Relaxed point defects in AgSb2S3Cl (P21/m)

Each is one defect in a periodic cell, named by the atoms that it adds and removes. Nearby atoms may have rearranged, and its site needn't be the most stable one. Unless it was free, the lattice is the bulk crystal's, which may come from another functional.

Ag in place of one S atom (Ag9Cl8S23Sb16, charge +3), relaxed in r2SCAN:
56
Lattice="7.7989 -7.833 0.015 -7.7989 -7.833 -0.015 -5.7768 0 -10.569" pbc="T T T"
Sb -7.458 -8.791 -10.183
Sb -7.413 -4.896 -10.186
Sb 0.425 -8.719 -9.923
Sb -7.375 -12.791 -9.727
Cl -2.977 -12.67 -9.482
Cl -3.008 -9.022 -9.47
Cl -10.8 -8.92 -9.455
Cl -3.004 -4.729 -9.496
S -5.897 -6.887 -9.234
S -5.844 -14.696 -9.108
S -5.86 -10.834 -9.072
S -5.871 -2.896 -9.136
S -0.122 -4.871 -6.979
Sb -2.067 -6.892 -6.869
Sb -1.964 -10.79 -6.767
S -0.17 -8.847 -6.842
Sb -2.011 -2.866 -6.795
S -8.003 -8.667 -6.695
Ag -5.857 -6.83 -6.601
S -7.955 -5.065 -6.631
Ag -5.734 -2.774 -6.58
Ag -5.763 -10.88 -6.498
Ag 1.857 -6.777 -6.43
S -3.983 -8.8 -6.283
S -4.013 -4.892 -6.312
S -3.762 -12.959 -6.196
S -3.794 -0.751 -6.222
Sb -9.534 -6.847 -5.817
S -1.829 -6.816 -4.399
S -1.831 -10.734 -4.289
S -1.767 -3.05 -4.339
Ag -7.523 -9.027 -4.162
Ag 0.103 -8.775 -4.173
Ag 0.192 -4.922 -4.215
Ag 0.301 -12.54 -4.093
S -5.581 -10.901 -3.916
S 2.192 -10.593 -3.925
Sb -3.657 -4.798 -3.877
Sb -3.697 -8.787 -3.822
Sb -3.763 -12.602 -3.735
Sb 3.844 -8.767 -3.74
S -5.782 -6.951 -3.711
S 2.09 -6.88 -3.704
Ag -1.535 -14.679 -3.063
S -0.043 -12.816 -1.56
S -0.114 -0.883 -1.559
S -0.031 -8.86 -1.501
S 0.016 -4.916 -1.509
Cl -2.969 -10.7 -1.16
Sb -6.28 -6.867 -1.123
Cl -2.888 -6.886 -1.064
Cl -2.881 -3.027 -1.142
Cl 4.755 -6.888 -0.908
Sb 1.395 -6.904 -0.751
Sb 1.747 -10.873 -0.288
Sb 1.783 -2.892 -0.289

Ag in place of one S atom (Ag9Cl8S23Sb16, charge -1), relaxed in r2SCAN:
56
Lattice="7.7989 -7.833 0.015 -7.7989 -7.833 -0.015 -5.7768 0 -10.569" pbc="T T T"
Sb -7.404 -8.735 -10.063
Sb -7.337 -12.67 -9.984
Sb 0.433 -8.767 -9.832
Sb -7.297 -4.845 -9.767
Cl -2.909 -12.655 -9.545
Cl -10.769 -8.816 -9.487
Cl -2.928 -8.809 -9.504
Cl -2.911 -4.822 -9.519
S -5.766 -10.752 -9.168
S -5.767 -14.636 -9.135
S -5.812 -6.834 -9.053
S -5.717 -2.914 -9.072
S -0.136 -4.734 -7.18
S -7.913 -4.893 -7.117
S -0.004 -8.771 -7.042
S -8.086 -8.799 -6.91
Sb -2.016 -6.952 -6.875
Sb -2.081 -3.076 -6.857
Sb -2.124 -10.89 -6.807
Sb -10.032 -7.131 -6.736
Ag -6.109 -10.611 -6.486
S -4.108 -12.555 -6.361
S -3.909 -8.715 -6.27
Ag 1.737 -6.936 -6.304
S -3.908 -5.01 -6.217
Ag -6.297 -6.709 -6.126
S -4.106 -0.961 -6.063
Ag 1.307 -10.867 -5.93
S -1.458 -6.838 -4.48
Ag 0.531 -5.013 -4.521
S -1.699 -10.861 -4.421
S -1.584 -3.136 -4.432
S -1.882 -14.667 -4.331
Ag -0.036 -12.897 -4.092
Ag 0.017 -8.983 -4.072
Ag -7.843 -8.742 -4.124
Sb -4.359 -12.573 -3.921
S -5.651 -10.392 -3.803
Sb -3.719 -8.691 -3.801
Sb -3.5 -4.909 -3.778
S 2.377 -10.937 -3.653
S -5.527 -6.851 -3.671
Sb 4.002 -8.921 -3.549
Ag 2.014 -7.088 -3.498
S 0.156 -12.727 -1.478
S 0.12 -4.89 -1.471
S 0.097 -8.744 -1.433
S 0.047 -0.961 -1.437
Cl -2.747 -10.672 -1.1
Cl -2.789 -6.91 -1.018
Cl -2.796 -2.897 -1.024
Cl 5.038 -6.862 -0.947
Sb -6.22 -6.908 -0.666
Sb 1.604 -6.82 -0.592
Sb 1.581 -2.952 -0.552
Sb 1.702 -10.808 -0.509

Ag in place of one S atom (Ag9Cl8S23Sb16, charge -3), relaxed in r2SCAN:
56
Lattice="7.7989 -7.833 0.015 -7.7989 -7.833 -0.015 -5.7768 0 -10.569" pbc="T T T"
Sb -7.38 -12.512 -9.994
Sb 0.4 -8.99 -9.995
Sb -7.279 -8.713 -9.589
Sb -7.263 -4.978 -9.602
Cl -2.889 -8.848 -9.519
Cl -2.906 -4.885 -9.549
Cl -2.973 -12.86 -9.415
Cl -10.761 -8.617 -9.389
S -5.719 -10.67 -9.228
S -5.728 -3.008 -9.208
S -5.907 -14.659 -9.15
S -5.627 -6.856 -9.138
S -7.855 -8.93 -7.158
S -7.899 -4.858 -7.187
Ag -4.74 -14.697 -6.93
Sb -2.318 -10.587 -6.889
S -0.35 -8.837 -6.944
Sb -2.106 -6.862 -6.904
S -0.351 -4.889 -6.944
Sb -2.31 -3.109 -6.902
Ag -6.275 -10.674 -6.276
Ag -6.325 -3.07 -6.331
S -4.031 -8.793 -6.187
S -4.029 -4.902 -6.203
S -4.511 -1.34 -6.169
S -4.493 -12.389 -6.146
Ag -6.728 -6.88 -5.984
Sb -1.976 -14.676 -5.153
S -1.825 -10.823 -4.477
S -1.835 -2.891 -4.483
Ag 0.273 -8.801 -4.412
S -1.714 -6.853 -4.447
Ag 0.283 -4.955 -4.419
Ag 0.078 -12.568 -4.323
Ag -7.717 -9.031 -4.298
Sb 4.122 -8.79 -3.87
Sb -3.665 -12.764 -3.845
S -5.421 -6.853 -3.776
Sb -3.676 -8.734 -3.693
S 2.16 -6.835 -3.702
Sb -3.694 -4.982 -3.713
S 2.053 -11.142 -3.535
S -5.697 -10.4 -3.518
Ag -0.7 -14.703 -2.762
S 0.121 -8.787 -1.741
S 0.156 -4.899 -1.714
S 0.016 -12.63 -1.378
S 0.03 -1.065 -1.356
Cl -3.036 -6.824 -1.161
Sb 1.668 -6.862 -1.135
Cl -2.822 -10.758 -1.029
Cl 4.992 -6.861 -1.01
Cl -2.794 -2.917 -1.042
Sb 1.623 -10.679 -0.948
Sb 1.653 -3.021 -0.883
Sb -6.01 -6.842 -0.25

Ag in place of one S atom (Ag9Cl8S23Sb16, charge +2, atomic moments summing to 0.7 μB), relaxed in r2SCAN:
56
Lattice="7.7989 -7.833 0.015 -7.7989 -7.833 -0.015 -5.7768 0 -10.569" pbc="T T T"
Sb -7.424 -8.811 -10.142
Sb -7.375 -4.895 -10.148
Sb 0.447 -8.718 -9.933
Sb -7.348 -12.791 -9.741
Cl -2.945 -12.66 -9.498
Cl -2.989 -9.007 -9.49
Cl -10.765 -8.924 -9.465
Cl -2.982 -4.732 -9.504
S -5.866 -6.882 -9.2
S -5.824 -14.695 -9.1
S -5.826 -10.844 -9.077
S -5.84 -2.89 -9.134
S -0.137 -4.888 -6.977
S -0.184 -8.847 -6.853
Sb -1.945 -10.807 -6.788
Sb -2.109 -6.891 -6.84
Sb -1.99 -2.868 -6.802
S -7.922 -8.849 -6.702
Ag -5.9 -6.828 -6.565
S -7.885 -4.863 -6.649
Ag -5.871 -2.87 -6.496
Ag -5.891 -10.766 -6.44
Ag 1.808 -6.787 -6.403
S -4.02 -8.765 -6.258
S -4.04 -4.909 -6.277
S -3.871 -12.879 -6.195
S -3.899 -0.84 -6.227
Sb -9.637 -6.831 -6.079
S -1.81 -6.826 -4.385
S -1.837 -10.717 -4.301
S -1.768 -3.063 -4.337
Ag -7.569 -8.968 -4.166
Ag 0.144 -8.788 -4.186
Ag 0.218 -4.925 -4.222
Ag 0.258 -12.593 -4.1
Sb -3.769 -12.612 -3.754
S -5.593 -10.858 -3.825
S 2.201 -10.63 -3.796
Sb -3.712 -8.809 -3.809
Sb 3.878 -8.78 -3.765
Sb -3.661 -4.799 -3.849
S -5.808 -6.931 -3.7
S 2.107 -6.889 -3.677
Ag -1.618 -14.689 -3.291
S -0.089 -0.889 -1.557
S -0.027 -12.801 -1.548
S -0.007 -8.852 -1.484
S 0.041 -4.917 -1.492
Cl -2.893 -10.688 -1.137
Sb -6.269 -6.861 -1.131
Cl -2.833 -3.021 -1.124
Cl -2.856 -6.891 -1.031
Cl 4.84 -6.883 -0.976
Sb 1.433 -6.906 -0.733
Sb 1.741 -10.877 -0.333
Sb 1.779 -2.891 -0.314

Ag in place of one S atom (Ag9Cl8S23Sb16, charge -2, atomic moments summing to 0.7 μB), loosely relaxed in r2SCAN:
56
Lattice="7.7989 -7.833 0.015 -7.7989 -7.833 -0.015 -5.7768 0 -10.569" pbc="T T T"
Sb -7.383 -12.538 -10.023
Sb 0.407 -8.983 -10.034
Sb -7.298 -8.717 -9.614
Sb -7.288 -4.976 -9.607
Cl -2.889 -8.855 -9.517
Cl -2.916 -4.877 -9.536
Cl -2.961 -12.865 -9.422
Cl -10.752 -8.621 -9.384
S -5.897 -14.666 -9.174
S -5.731 -10.681 -9.225
S -5.739 -3.001 -9.193
S -5.655 -6.862 -9.129
S -7.882 -4.82 -7.157
S -7.873 -8.934 -7.141
Sb -2.268 -10.567 -6.906
S -0.328 -8.832 -6.925
Sb -2.09 -6.855 -6.88
Ag 3.03 -6.859 -6.93
S -0.341 -4.887 -6.922
Sb -2.272 -3.128 -6.883
Ag -6.262 -3.034 -6.37
Ag -6.269 -10.676 -6.33
S -4.468 -12.393 -6.189
S -4.022 -8.803 -6.208
S -4.025 -4.9 -6.211
S -4.45 -1.311 -6.172
Ag -6.765 -6.866 -5.971
Sb -1.937 -14.677 -5.196
S -1.828 -10.826 -4.472
S -1.828 -2.894 -4.451
Ag 0.265 -8.788 -4.379
S -1.742 -6.857 -4.421
Ag 0.255 -4.947 -4.375
Ag 0.082 -12.548 -4.298
Ag -7.678 -9.077 -4.305
Sb -3.726 -12.717 -3.885
Sb 4.115 -8.771 -3.866
S -5.456 -6.868 -3.774
Sb -3.679 -8.723 -3.721
S 2.145 -6.823 -3.668
Sb -3.724 -4.983 -3.725
S 2.051 -11.09 -3.57
S -5.657 -10.493 -3.53
Ag -0.713 -14.725 -2.787
S 0.1 -8.786 -1.708
S 0.136 -4.907 -1.664
S 0.018 -12.637 -1.394
S 0.046 -1.072 -1.374
Cl -3.008 -6.835 -1.162
Cl -2.836 -10.79 -1.069
Sb 1.65 -6.868 -1.066
Cl -2.804 -2.901 -1.063
Cl 4.983 -6.856 -1.036
Sb 1.6 -10.67 -0.897
Sb 1.641 -3.046 -0.821
Sb -5.994 -6.847 -0.255

Ag in place of one Sb atom (Ag9Cl8S24Sb15, charge -2), relaxed in r2SCAN:
56
Lattice="7.7989 -7.833 0.015 -7.7989 -7.833 -0.015 -5.7768 0 -10.569" pbc="T T T"
Sb 0.447 -8.827 -10.068
Sb -7.338 -12.698 -10.046
Sb -7.273 -8.735 -9.976
Sb -7.272 -4.959 -9.988
Cl -2.985 -8.815 -9.574
Cl -2.987 -4.913 -9.591
Cl -2.906 -12.787 -9.478
Cl -10.714 -8.77 -9.499
S -5.816 -14.686 -9.131
S -5.778 -10.783 -9.084
S -5.776 -2.938 -9.108
S -5.894 -6.847 -9.023
S -0.173 -4.928 -6.856
Sb -1.999 -10.756 -6.803
S -7.994 -8.911 -6.84
S -0.167 -8.811 -6.823
Sb -9.882 -6.811 -6.797
Sb -2.038 -6.839 -6.797
S -7.987 -4.802 -6.818
Sb -2.047 -2.894 -6.824
Ag -6.012 -10.745 -6.381
Ag -5.985 -6.86 -6.39
Ag 1.728 -6.81 -6.354
Ag -5.977 -2.912 -6.406
S -3.993 -0.951 -6.251
S -3.997 -12.768 -6.243
S -4.048 -8.803 -6.21
S -4.053 -4.916 -6.223
S -1.824 -2.965 -4.36
S -1.772 -14.685 -4.337
S -1.831 -10.755 -4.33
S -1.798 -6.859 -4.34
Ag 0.235 -12.775 -4.18
Ag -7.583 -8.805 -4.201
Ag 0.126 -8.848 -4.086
Ag 0.137 -4.879 -4.126
Sb -3.768 -12.767 -3.777
Sb -3.758 -8.858 -3.779
Sb 4.02 -8.8 -3.763
Sb -3.77 -4.874 -3.788
S -5.625 -10.823 -3.726
S 2.175 -10.73 -3.712
S 2.188 -6.878 -3.697
S -5.682 -6.844 -3.679
S 0.05 -0.958 -1.456
S 0.049 -12.759 -1.444
S 0.096 -8.873 -1.402
S 0.073 -4.833 -1.424
Cl -2.819 -10.875 -1.096
Cl -2.708 -6.869 -1.077
Cl -2.83 -2.818 -1.107
Ag 1.793 -6.85 -0.99
Cl 4.927 -6.868 -1.014
Sb -6.233 -6.859 -0.607
Sb 1.632 -10.639 -0.505
Sb 1.637 -3.092 -0.53

Sb in place of one Cl atom (Ag8Cl7S24Sb17, charge +4), relaxed in r2SCAN:
56
Lattice="7.7989 -7.833 0.015 -7.7989 -7.833 -0.015 -5.7768 0 -10.569" pbc="T T T"
Sb -7.483 -4.933 -10.234
Sb -7.422 -8.912 -9.837
Cl -2.97 -9.183 -9.635
Cl -10.762 -8.942 -9.495
Cl -3.122 -4.796 -9.451
Cl -2.864 -12.788 -9.402
Sb -7.375 -12.944 -9.324
Sb 0.488 -8.754 -9.345
S -5.872 -7.075 -9.138
S -5.852 -2.9 -9.064
S -5.833 -10.971 -8.993
S -5.703 -14.74 -8.824
S -7.994 -8.857 -7.091
S -8.062 -4.843 -6.998
Sb -2.058 -10.754 -6.872
S -0.132 -8.922 -6.876
Sb -10.006 -6.565 -6.923
S -0.182 -4.876 -6.901
Sb -2.355 -6.769 -6.821
Sb -2.147 -2.696 -6.835
Ag -6.108 -6.756 -6.484
Ag -6.118 -10.544 -6.269
Ag -5.982 -2.826 -6.283
S -4.009 -12.727 -6.206
S -4.074 -8.689 -6.196
S -4.093 -4.957 -6.166
S -3.972 -0.91 -6.165
Ag 1.538 -6.563 -5.955
S -9.102 -6.766 -4.474
Ag 0.44 -12.555 -4.422
S -1.751 -10.717 -4.381
Ag -7.462 -8.848 -4.402
S -1.738 -6.851 -4.432
S -1.711 -2.93 -4.406
Ag 0.158 -8.697 -4.075
Ag 0.184 -4.711 -4.07
Sb -3.668 -12.37 -3.763
S -5.555 -10.765 -3.754
Sb -3.627 -8.677 -3.755
Sb 3.906 -8.871 -3.714
Sb -3.56 -4.791 -3.736
S 2.298 -10.787 -3.618
S 2.158 -7.031 -3.56
S -5.529 -6.823 -3.607
Sb -1.906 -14.746 -2.07
S -0.117 -12.93 -1.694
S -0.136 -0.805 -1.679
S 0.09 -5.045 -1.479
S 0.013 -9.035 -1.411
Cl -3.233 -10.961 -1.143
Sb -6.216 -6.87 -1.139
Cl -2.781 -3.12 -1.097
Cl -2.833 -6.901 -1.035
Sb 1.411 -7.041 -0.732
Sb 1.611 -10.91 -0.376
Sb 1.851 -2.977 -0.308

Sb in place of one Cl atom (Ag8Cl7S24Sb17, charge -2), loosely relaxed in r2SCAN:
56
Lattice="7.7989 -7.833 0.015 -7.7989 -7.833 -0.015 -5.7768 0 -10.569" pbc="T T T"
Sb -7.541 -12.747 -10.2
Sb 0.264 -8.779 -10.192
Sb -7.246 -8.794 -9.84
Sb -7.245 -4.927 -9.84
Cl -10.792 -8.708 -9.559
Cl -2.971 -12.852 -9.547
Cl -2.86 -8.662 -9.352
Cl -2.867 -5.08 -9.352
S -5.919 -14.688 -9.192
S -5.659 -10.607 -9.094
S -5.668 -3.121 -9.103
S -5.889 -6.862 -8.896
S -7.94 -8.94 -6.931
Sb -9.891 -6.803 -6.907
S -7.954 -4.805 -6.942
Sb -1.966 -10.672 -6.79
Sb -1.966 -2.984 -6.813
S -0.116 -8.82 -6.668
Sb -1.974 -6.841 -6.655
S -0.13 -4.927 -6.671
Ag 1.885 -6.827 -6.551
Ag -5.906 -2.914 -6.48
S -3.961 -12.753 -6.378
Ag -5.934 -10.723 -6.409
S -3.95 -0.954 -6.386
Ag -6.05 -6.799 -6.25
S -3.977 -8.8 -6.157
S -3.977 -4.919 -6.172
S -1.788 -14.691 -4.442
S -1.818 -2.914 -4.354
S -1.807 -10.829 -4.336
Ag -7.574 -8.8 -4.257
Ag 0.205 -12.751 -4.229
S -1.83 -6.872 -4.192
Ag 0.129 -8.84 -4.033
Ag 0.133 -4.885 -4.036
Sb -3.796 -12.747 -3.87
Sb 3.988 -8.756 -3.882
S 2.143 -6.871 -3.879
S 2.14 -10.78 -3.78
S -5.669 -10.801 -3.74
Sb -3.758 -8.77 -3.707
S -5.624 -6.859 -3.684
Sb -3.749 -4.841 -3.724
S -0.011 -12.67 -1.464
S 0.01 -1.054 -1.474
S 0.065 -8.827 -1.44
Sb 4.837 -6.853 -1.38
S 0.072 -4.927 -1.44
Cl -2.914 -10.847 -1.077
Cl -2.833 -6.879 -1.057
Cl -2.893 -2.862 -1.091
Sb 1.466 -10.733 -0.668
Sb 1.468 -3.013 -0.696
Sb -6.162 -6.873 -0.425
Sb 2.036 -6.873 -0.398

Sb in place of one Cl atom (Ag8Cl7S24Sb17, charge -4), loosely relaxed in r2SCAN:
56
Lattice="7.7989 -7.833 0.015 -7.7989 -7.833 -0.015 -5.7768 0 -10.569" pbc="T T T"
Sb -7.331 -8.897 -10.011
Sb -7.364 -4.821 -10.041
Sb -0.186 -8.245 -9.574
Sb -0.182 -5.359 -9.649
Cl -2.976 -12.735 -9.515
Cl -10.83 -8.813 -9.514
Cl -3.084 -8.68 -9.364
Cl -3.12 -5.045 -9.371
S -5.884 -14.632 -9.3
S -5.803 -10.753 -9.159
S -5.867 -2.95 -9.16
S -5.988 -6.868 -9.069
Sb -9.769 -6.832 -6.887
Sb -1.882 -10.755 -6.752
S -7.857 -8.951 -6.796
S -7.884 -4.817 -6.812
Sb -1.839 -2.983 -6.755
Ag -5.743 -10.736 -6.556
Ag 2.015 -6.869 -6.622
Sb -1.856 -6.85 -6.628
Ag -5.735 -2.971 -6.601
S -0.044 -8.824 -6.487
Ag -5.811 -6.849 -6.51
S -3.867 -12.784 -6.376
S 0.008 -4.931 -6.442
S -3.852 -0.961 -6.387
S -3.893 -8.788 -6.192
S -3.907 -4.948 -6.206
S -1.774 -14.706 -4.417
S -1.831 -10.808 -4.291
S -1.852 -2.945 -4.301
Ag 0.189 -12.752 -4.193
Ag -7.629 -8.851 -4.185
S -1.851 -6.877 -4.148
S -5.603 -10.857 -3.88
S 2.189 -10.73 -3.916
Ag 0.123 -8.837 -3.942
Sb 3.989 -8.816 -3.873
S 2.153 -6.874 -3.883
Ag 0.144 -4.939 -3.903
Sb -3.768 -12.73 -3.842
S -5.628 -6.881 -3.808
Sb -3.786 -8.832 -3.725
Sb -3.763 -4.875 -3.745
S 0.08 -12.754 -1.62
S 0.063 -0.95 -1.606
S 0.059 -8.942 -1.439
Sb 4.783 -6.842 -1.36
S 0.086 -4.813 -1.418
Cl -2.96 -10.72 -1.131
Cl -2.82 -6.871 -1.066
Cl -2.897 -3.017 -1.13
Sb -6.299 -6.854 -0.887
Sb 1.5 -10.922 -0.558
Sb 1.832 -6.856 -0.517
Sb 1.476 -2.779 -0.53

Sb in place of one Cl atom (Ag8Cl7S24Sb17, charge -3, atomic moments summing to 0.5 μB), loosely relaxed in r2SCAN:
56
Lattice="7.7989 -7.833 0.015 -7.7989 -7.833 -0.015 -5.7768 0 -10.569" pbc="T T T"
Sb -7.444 -4.754 -10.057
Sb -7.403 -8.936 -10.001
Sb -0.092 -5.351 -9.661
Cl -2.991 -12.661 -9.524
Cl -10.836 -8.913 -9.531
Sb -0.171 -8.246 -9.529
Cl -3.026 -8.746 -9.401
Cl -3.029 -4.957 -9.428
S -5.843 -14.66 -9.279
S -5.827 -10.743 -9.153
S -5.891 -2.955 -9.176
S -5.911 -6.869 -9.116
Sb -9.789 -6.819 -6.854
S -7.858 -8.907 -6.827
S -7.874 -4.859 -6.823
Sb -1.88 -2.976 -6.761
Sb -1.895 -10.746 -6.731
Sb -1.867 -6.847 -6.654
Ag 2.008 -6.852 -6.615
Ag -5.78 -2.967 -6.59
Ag -5.79 -10.724 -6.525
S -0.045 -8.83 -6.473
Ag -5.824 -6.851 -6.49
S -0.017 -4.947 -6.484
S -3.874 -12.767 -6.354
S -3.866 -0.982 -6.384
S -3.904 -8.796 -6.201
S -3.911 -4.936 -6.227
S -1.754 -14.71 -4.387
S -1.82 -10.819 -4.275
S -1.824 -2.939 -4.312
Ag 0.212 -12.754 -4.204
Ag -7.595 -8.85 -4.221
S -1.859 -6.879 -4.162
S -5.604 -10.879 -3.853
S 2.187 -10.731 -3.897
Ag 0.14 -8.84 -3.926
Sb 3.959 -8.819 -3.878
S 2.15 -6.885 -3.918
Ag 0.159 -4.923 -3.936
Sb -3.791 -12.725 -3.835
S -5.593 -6.869 -3.778
Sb -3.736 -4.872 -3.763
Sb -3.754 -8.818 -3.736
S -7.695 -8.8 -1.655
S 0.124 -12.745 -1.625
S 0.019 -8.831 -1.411
Sb 4.937 -6.889 -1.358
S 0.012 -4.906 -1.418
Cl -2.881 -10.682 -1.097
Cl -2.85 -3.044 -1.106
Cl -2.9 -6.865 -1.047
Sb -6.289 -6.867 -0.943
Sb 1.53 -10.915 -0.506
Sb 1.522 -6.857 -0.468
Sb 1.5 -2.799 -0.501

Sb in place of one S atom (Ag8Cl8S23Sb17, charge -1), relaxed in r2SCAN:
56
Lattice="7.7989 -7.833 0.015 -7.7989 -7.833 -0.015 -5.7768 0 -10.569" pbc="T T T"
Sb -7.392 -12.794 -9.962
Sb -7.4 -4.937 -9.973
Sb -7.376 -8.81 -9.922
Sb 0.439 -8.801 -9.837
Cl -2.988 -12.656 -9.48
Cl -2.974 -9.005 -9.484
Cl -10.781 -8.926 -9.519
Cl -2.976 -4.748 -9.49
S -5.839 -14.712 -9.135
S -5.828 -10.836 -9.073
S -5.812 -2.916 -9.075
S -5.989 -6.878 -8.956
S -0.173 -8.865 -7.115
S -0.255 -4.92 -7.111
Sb -2.025 -10.774 -6.859
S -7.976 -8.948 -6.861
Sb -2.224 -6.758 -6.871
Sb -9.912 -6.774 -6.756
S -7.997 -4.794 -6.82
Sb -2.052 -2.85 -6.845
Ag 1.585 -6.823 -6.397
Ag -5.96 -10.662 -6.328
Ag -6.063 -6.839 -6.292
Ag -6.014 -2.829 -6.285
S -3.946 -12.765 -6.155
S -4.069 -8.754 -6.199
S -4.078 -4.954 -6.192
S -3.927 -0.944 -6.159
Ag 0.438 -4.744 -4.552
S -1.765 -6.868 -4.461
S -1.681 -10.6 -4.406
Ag 0.294 -8.849 -4.434
S -1.683 -3.111 -4.399
S -1.693 -14.704 -4.331
Ag 0.31 -12.727 -4.224
Ag -7.521 -8.82 -4.245
Sb -3.59 -8.825 -3.783
Sb -3.629 -4.825 -3.753
Sb -3.631 -12.689 -3.665
S -5.466 -10.8 -3.689
S 2.327 -10.764 -3.686
Sb 4.201 -8.816 -3.669
S -5.695 -6.855 -3.586
Sb 2.074 -6.857 -3.586
S 0.002 -12.769 -1.508
S 0.002 -0.998 -1.514
S -0.023 -8.801 -1.395
S -0.024 -4.951 -1.393
Cl -2.825 -10.747 -1.117
Cl -2.839 -3.038 -1.11
Sb -6.285 -6.895 -1.003
Cl -2.838 -6.853 -0.958
Cl 4.873 -6.843 -0.982
Sb 1.495 -6.88 -0.746
Sb 1.66 -10.826 -0.397
Sb 1.652 -2.928 -0.432

Sb in place of one Ag atom (Ag7Cl8S24Sb17, charge +2), loosely relaxed in r2SCAN:
56
Lattice="7.7989 -7.833 0.015 -7.7989 -7.833 -0.015 -5.7768 0 -10.569" pbc="T T T"
Sb -7.324 -12.721 -10.072
Sb -7.383 -8.833 -10.075
Sb 0.447 -8.836 -10.061
Sb -7.357 -4.867 -9.98
Cl -2.959 -12.801 -9.561
Cl -10.759 -8.752 -9.566
Cl -2.981 -8.721 -9.493
Cl -2.967 -5.004 -9.49
S -5.777 -14.694 -9.176
S -5.816 -10.776 -9.169
S -5.84 -6.851 -9.12
S -5.816 -2.95 -9.148
S -7.951 -4.983 -6.975
S -7.943 -8.805 -6.891
Sb -9.678 -6.863 -6.883
Sb -1.941 -2.948 -6.867
Sb -2.031 -10.653 -6.825
S -0.2 -8.969 -6.778
S -0.195 -4.73 -6.763
Sb -2.146 -6.767 -6.735
Ag -5.859 -10.717 -6.464
Ag -5.989 -6.744 -6.356
Ag -5.982 -2.971 -6.416
S -4.164 -12.791 -6.226
S -3.972 -8.795 -6.209
S -3.983 -4.911 -6.206
S -4.164 -0.954 -6.219
Sb 1.967 -6.877 -6.137
S -1.802 -14.693 -4.383
S -1.841 -10.918 -4.373
S -1.87 -2.826 -4.375
Ag 0.259 -12.685 -4.257
Ag -7.504 -8.869 -4.255
S -1.78 -6.828 -4.311
Ag 0.056 -8.852 -4.088
Ag 0.139 -4.848 -4.078
Sb -3.666 -12.708 -3.766
S 2.169 -10.825 -3.668
Sb 4.117 -8.888 -3.746
Sb -3.789 -8.759 -3.72
S -5.597 -6.873 -3.709
S 2.058 -6.856 -3.68
Sb -3.77 -4.916 -3.721
S -5.622 -10.723 -3.65
S 0.053 -12.727 -1.487
S 0.043 -8.84 -1.453
S 0.041 -1.006 -1.483
S 0.031 -4.882 -1.444
Cl -2.79 -6.892 -1.085
Cl 5.023 -6.866 -1.105
Cl -2.833 -2.865 -1.064
Cl -2.819 -10.812 -1.047
Sb 1.55 -10.794 -0.681
Sb 1.541 -2.947 -0.715
Sb -6.095 -6.878 -0.509
Sb 1.651 -6.849 -0.398
